Relaxed structures from a DFT study of Al(CH3)2Cl adsorbed on Ni(111)

They can include metastable forms and reference structures, such as a clean host or a free molecule. Learned potentials proposed many of the starting structures, and made any amorphous part.

A slab (AlC2ClH6Ni64, net moment 38.8 μB), relaxed in rev-vdW-DF2 with the first 32 atoms held:
74
Lattice="9.8909 0 0 -4.9455 8.5658 0 0 0 25" pbc="T T F"
Ni 0 0 6
Ni 2.473 0 6
Ni 4.946 0 6
Ni 7.418 0 6
Ni -1.236 2.141 6
Ni 1.236 2.141 6
Ni 3.709 2.141 6
Ni 6.182 2.141 6
Ni -2.473 4.283 6
Ni 0 4.283 6
Ni 2.473 4.283 6
Ni 4.946 4.283 6
Ni -3.709 6.424 6
Ni -1.236 6.424 6
Ni 1.236 6.424 6
Ni 3.709 6.424 6
Ni 0 1.428 8.019
Ni 2.473 1.428 8.019
Ni 4.946 1.428 8.019
Ni 7.418 1.428 8.019
Ni -1.236 3.569 8.019
Ni 1.236 3.569 8.019
Ni 3.709 3.569 8.019
Ni 6.182 3.569 8.019
Ni -2.473 5.71 8.019
Ni 0 5.71 8.019
Ni 2.473 5.71 8.019
Ni 4.946 5.71 8.019
Ni -3.709 7.852 8.019
Ni -1.236 7.852 8.019
Ni 1.236 7.852 8.019
Ni 3.709 7.852 8.019
Ni 1.252 0.704 10.044
Ni 3.702 0.696 10.047
Ni 6.182 0.71 10.027
Ni 8.661 0.713 10.025
Ni 2.481 2.85 10.023
Ni 0.006 2.851 10.03
Ni 4.95 2.856 10.025
Ni 7.42 2.859 10.031
Ni -1.235 4.988 10.006
Ni 1.24 4.997 10.025
Ni 3.716 5.001 10.033
Ni 6.192 5.009 10.039
Ni 0.01 7.139 10.011
Ni 4.953 7.133 10.043
Ni -2.492 7.139 10.077
Ni 2.492 7.128 10.054
Ni -0.013 0.031 11.998
Ni 7.412 0.018 12.022
Ni -1.237 2.15 12.029
Ni 3.723 2.146 12.014
Ni 6.193 2.138 12.025
Ni 1.235 2.154 12.017
Ni 4.959 4.239 12.007
Ni -2.45 4.286 12.034
Ni 0.006 4.28 12.029
Ni 2.464 4.27 12.009
Ni -1.192 6.399 11.972
Ni 1.24 6.419 12.026
Ni 0.025 8.552 12.021
Ni 3.706 6.43 12.095
Ni 2.487 0.01 12.158
Ni 6.138 6.396 12.186
C 4.922 6.27 13.826
H 3.77 6.336 13.856
Al -2.181 6.59 14.041
H 5.108 5.324 14.364
Cl 2.556 0.242 14.512
H 5.186 7.119 14.484
H -2.158 4.505 15.526
C -2.017 5.581 15.708
H -1.01 5.725 16.13
H -2.75 5.918 16.456

A slab (AlC2ClH6Ni64, net moment 38.5 μB), relaxed in rev-vdW-DF2 with the first 32 atoms held:
74
Lattice="9.8909 0 0 -4.9455 8.5658 0 0 0 25" pbc="T T F"
Ni 0 0 6
Ni 2.473 0 6
Ni 4.946 0 6
Ni 7.418 0 6
Ni -1.236 2.141 6
Ni 1.236 2.141 6
Ni 3.709 2.141 6
Ni 6.182 2.141 6
Ni -2.473 4.283 6
Ni 0 4.283 6
Ni 2.473 4.283 6
Ni 4.946 4.283 6
Ni -3.709 6.424 6
Ni -1.236 6.424 6
Ni 1.236 6.424 6
Ni 3.709 6.424 6
Ni 0 1.428 8.019
Ni 2.473 1.428 8.019
Ni 4.946 1.428 8.019
Ni 7.418 1.428 8.019
Ni -1.236 3.569 8.019
Ni 1.236 3.569 8.019
Ni 3.709 3.569 8.019
Ni 6.182 3.569 8.019
Ni -2.473 5.71 8.019
Ni 0 5.71 8.019
Ni 2.473 5.71 8.019
Ni 4.946 5.71 8.019
Ni -3.709 7.852 8.019
Ni -1.236 7.852 8.019
Ni 1.236 7.852 8.019
Ni 3.709 7.852 8.019
Ni 1.238 0.71 10.044
Ni 3.716 0.709 10.025
Ni 6.195 0.711 10.03
Ni 8.671 0.7 10.039
Ni 0.011 2.848 10.034
Ni 4.952 2.856 10.026
Ni 7.426 2.852 10.025
Ni -1.234 4.992 10.023
Ni 1.246 4.994 10.026
Ni 3.716 4.988 10.011
Ni 6.181 5.01 10.046
Ni -2.478 7.128 10.043
Ni 0.004 7.135 10.03
Ni 2.476 7.142 10.006
Ni 2.465 2.843 10.055
Ni 4.968 7.154 10.077
Ni 3.739 2.137 12.024
Ni 6.186 2.135 12.025
Ni 8.623 2.155 12.007
Ni -2.462 4.269 12.015
Ni 0.007 4.298 12.011
Ni 2.48 4.284 12.026
Ni 4.933 4.269 12.018
Ni -1.209 6.42 12.017
Ni 1.246 6.422 12.029
Ni 3.681 6.401 11.973
Ni 2.478 8.547 12.032
Ni -2.426 8.559 11.998
Ni 0.02 8.563 12.029
Ni 1.255 2.143 12.097
Ni 0.013 0.054 12.189
Ni -3.692 6.407 12.157
C 0.51 1.163 13.831
H 1.141 2.126 13.864
Al 4.352 7.15 14.042
H -0.405 1.47 14.366
H 1.113 0.508 14.487
Cl -3.51 6.224 14.509
H 2.539 8.172 15.531
C 3.399 7.509 15.711
H 3.016 6.565 16.129
H 4.058 7.972 16.461

A slab (AlC2ClH6Ni64, net moment 38.7 μB), relaxed in rev-vdW-DF2 with the first 32 atoms held:
74
Lattice="9.8909 0 0 -4.9455 8.5658 0 0 0 25" pbc="T T F"
Ni 0 0 6
Ni 2.473 0 6
Ni 4.946 0 6
Ni 7.418 0 6
Ni -1.236 2.141 6
Ni 1.236 2.141 6
Ni 3.709 2.141 6
Ni 6.182 2.141 6
Ni -2.473 4.283 6
Ni 0 4.283 6
Ni 2.473 4.283 6
Ni 4.946 4.283 6
Ni -3.709 6.424 6
Ni -1.236 6.424 6
Ni 1.236 6.424 6
Ni 3.709 6.424 6
Ni 0 1.428 8.019
Ni 2.473 1.428 8.019
Ni 4.946 1.428 8.019
Ni 7.418 1.428 8.019
Ni -1.236 3.569 8.019
Ni 1.236 3.569 8.019
Ni 3.709 3.569 8.019
Ni 6.182 3.569 8.019
Ni -2.473 5.71 8.019
Ni 0 5.71 8.019
Ni 2.473 5.71 8.019
Ni 4.946 5.71 8.019
Ni -3.709 7.852 8.019
Ni -1.236 7.852 8.019
Ni 1.236 7.852 8.019
Ni 3.709 7.852 8.019
Ni 1.244 0.715 10.025
Ni 3.719 0.706 10.002
Ni 6.186 0.72 10.038
Ni 8.653 0.715 10.037
Ni 7.418 2.848 10.037
Ni 2.47 2.863 10.004
Ni -1.232 4.993 10.024
Ni 1.251 4.995 10.028
Ni 6.172 4.982 10.049
Ni -2.468 7.132 10.027
Ni 0.01 7.137 10.027
Ni 4.948 7.135 10.018
Ni 2.478 7.152 10.048
Ni -0.012 2.845 10.054
Ni 4.97 2.865 10.078
Ni 3.73 4.981 10.059
Ni 1.252 2.141 12.025
Ni 3.657 2.113 11.96
Ni -2.443 4.312 11.996
Ni 0.02 4.298 12.027
Ni 2.471 4.268 12.035
Ni -3.688 6.441 12.004
Ni -1.223 6.425 12.028
Ni 1.236 6.409 12.026
Ni 3.706 6.428 12.004
Ni -0.03 8.55 12.012
Ni -4.907 8.553 12.004
Ni -2.465 8.56 12.026
Ni 6.152 2.146 12.108
Ni -1.184 2.164 12.075
Ni 2.478 8.517 12.076
Ni 4.957 4.335 12.266
Cl 7.483 1.42 13.858
Al 4.569 2.725 13.969
H 5.434 5.808 14.097
C 5.15 4.765 14.327
H 5.996 4.374 14.925
H 4.261 4.864 14.979
H 4.254 0.848 15.664
C 4.304 1.943 15.741
H 3.354 2.295 16.175
H 5.116 2.21 16.433

A slab (AlC2ClH6Ni64, net moment 39.1 μB), relaxed in rev-vdW-DF2 with the first 32 atoms held:
74
Lattice="9.8909 0 0 -4.9455 8.5658 0 0 0 25" pbc="T T F"
Ni 0 0 6
Ni 2.473 0 6
Ni 4.946 0 6
Ni 7.418 0 6
Ni -1.236 2.141 6
Ni 1.236 2.141 6
Ni 3.709 2.141 6
Ni 6.182 2.141 6
Ni -2.473 4.283 6
Ni 0 4.283 6
Ni 2.473 4.283 6
Ni 4.946 4.283 6
Ni -3.709 6.424 6
Ni -1.236 6.424 6
Ni 1.236 6.424 6
Ni 3.709 6.424 6
Ni 0 1.428 8.019
Ni 2.473 1.428 8.019
Ni 4.946 1.428 8.019
Ni 7.418 1.428 8.019
Ni -1.236 3.569 8.019
Ni 1.236 3.569 8.019
Ni 3.709 3.569 8.019
Ni 6.182 3.569 8.019
Ni -2.473 5.71 8.019
Ni 0 5.71 8.019
Ni 2.473 5.71 8.019
Ni 4.946 5.71 8.019
Ni -3.709 7.852 8.019
Ni -1.236 7.852 8.019
Ni 1.236 7.852 8.019
Ni 3.709 7.852 8.019
Ni 1.244 0.713 10.017
Ni 3.717 0.731 10.049
Ni 6.184 0.706 10.009
Ni 8.657 0.713 10.024
Ni 0.01 2.853 10.025
Ni 7.427 2.859 10.008
Ni -1.235 4.992 10.029
Ni 1.249 4.984 10.041
Ni 3.71 4.992 10.034
Ni 6.176 4.979 10.036
Ni -2.47 7.134 10.017
Ni 0.003 7.138 10.024
Ni 2.484 7.133 10.04
Ni 4.943 7.129 10.036
Ni 2.496 2.855 10.079
Ni 4.932 2.855 10.069
Ni 0.005 0.009 12.014
Ni 7.424 0.01 12.02
Ni -1.23 2.139 12.027
Ni 1.214 2.135 12.008
Ni 6.233 2.114 11.98
Ni -2.461 4.268 12.033
Ni -0.013 4.277 12.025
Ni -3.675 6.429 12.009
Ni -1.234 6.415 12.023
Ni 1.209 6.436 12.012
Ni -2.48 8.535 11.996
Ni 0.024 8.549 12.019
Ni 2.446 4.286 12.079
Ni 4.972 4.287 12.091
Ni 3.715 6.461 12.066
Ni 3.695 2.07 12.254
Cl 3.685 5.134 13.931
Al 5.229 2.723 13.991
H 2.39 1.326 14.062
C 3.376 1.739 14.343
H 3.877 0.923 14.894
H 3.13 2.56 15.044
H 6.923 3.671 15.645
C 6.085 2.964 15.731
H 6.489 2.005 16.092
H 5.38 3.347 16.485

A slab (AlC2ClH6Ni64, net moment 39.4 μB), relaxed in rev-vdW-DF2 with the first 32 atoms held:
74
Lattice="9.8909 0 0 -4.9455 8.5658 0 0 0 25" pbc="T T F"
Ni 0 0 6
Ni 2.473 0 6
Ni 4.946 0 6
Ni 7.418 0 6
Ni -1.236 2.141 6
Ni 1.236 2.141 6
Ni 3.709 2.141 6
Ni 6.182 2.141 6
Ni -2.473 4.283 6
Ni 0 4.283 6
Ni 2.473 4.283 6
Ni 4.946 4.283 6
Ni -3.709 6.424 6
Ni -1.236 6.424 6
Ni 1.236 6.424 6
Ni 3.709 6.424 6
Ni 0 1.428 8.019
Ni 2.473 1.428 8.019
Ni 4.946 1.428 8.019
Ni 7.418 1.428 8.019
Ni -1.236 3.569 8.019
Ni 1.236 3.569 8.019
Ni 3.709 3.569 8.019
Ni 6.182 3.569 8.019
Ni -2.473 5.71 8.019
Ni 0 5.71 8.019
Ni 2.473 5.71 8.019
Ni 4.946 5.71 8.019
Ni -3.709 7.852 8.019
Ni -1.236 7.852 8.019
Ni 1.236 7.852 8.019
Ni 3.709 7.852 8.019
Ni 3.708 0.708 10.042
Ni 6.183 0.711 10.031
Ni 8.661 0.712 10.022
Ni 0.007 2.849 10.026
Ni 2.478 2.852 10.028
Ni 4.948 2.851 10.031
Ni 7.422 2.853 10.025
Ni -1.234 4.998 10.026
Ni 1.24 4.994 10.028
Ni 3.715 4.996 10.03
Ni 6.188 4.996 10.023
Ni 0.004 7.137 10.028
Ni 2.48 7.136 10.031
Ni 4.953 7.138 10.035
Ni 1.252 0.702 10.058
Ni -2.469 7.149 10.057
Ni -1.235 2.142 12.018
Ni 6.193 2.143 12.026
Ni 1.227 2.16 12.017
Ni 3.721 2.16 12.021
Ni -2.467 4.277 12.017
Ni 0.006 4.281 12.026
Ni 2.477 4.289 12.026
Ni 4.95 4.28 12.022
Ni -1.219 6.399 12.017
Ni 1.249 6.417 12.027
Ni 3.712 6.42 12.038
Ni 6.172 6.409 12.04
Ni 0.028 8.559 12.023
Ni 2.477 8.563 12.021
Ni 4.931 8.557 12.04
Ni 2.488 0.005 12.147
Al -3.998 7.672 14.266
Cl 2.98 0.268 14.358
H -0.407 1.339 14.73
H -2.76 5.373 14.727
C 9.51 0.31 15.117
H 5.387 5.25 15.078
C 6.26 5.919 15.119
H 3.545 8.464 15.075
H -0.077 0.362 16.18
H -3.429 6.154 16.181
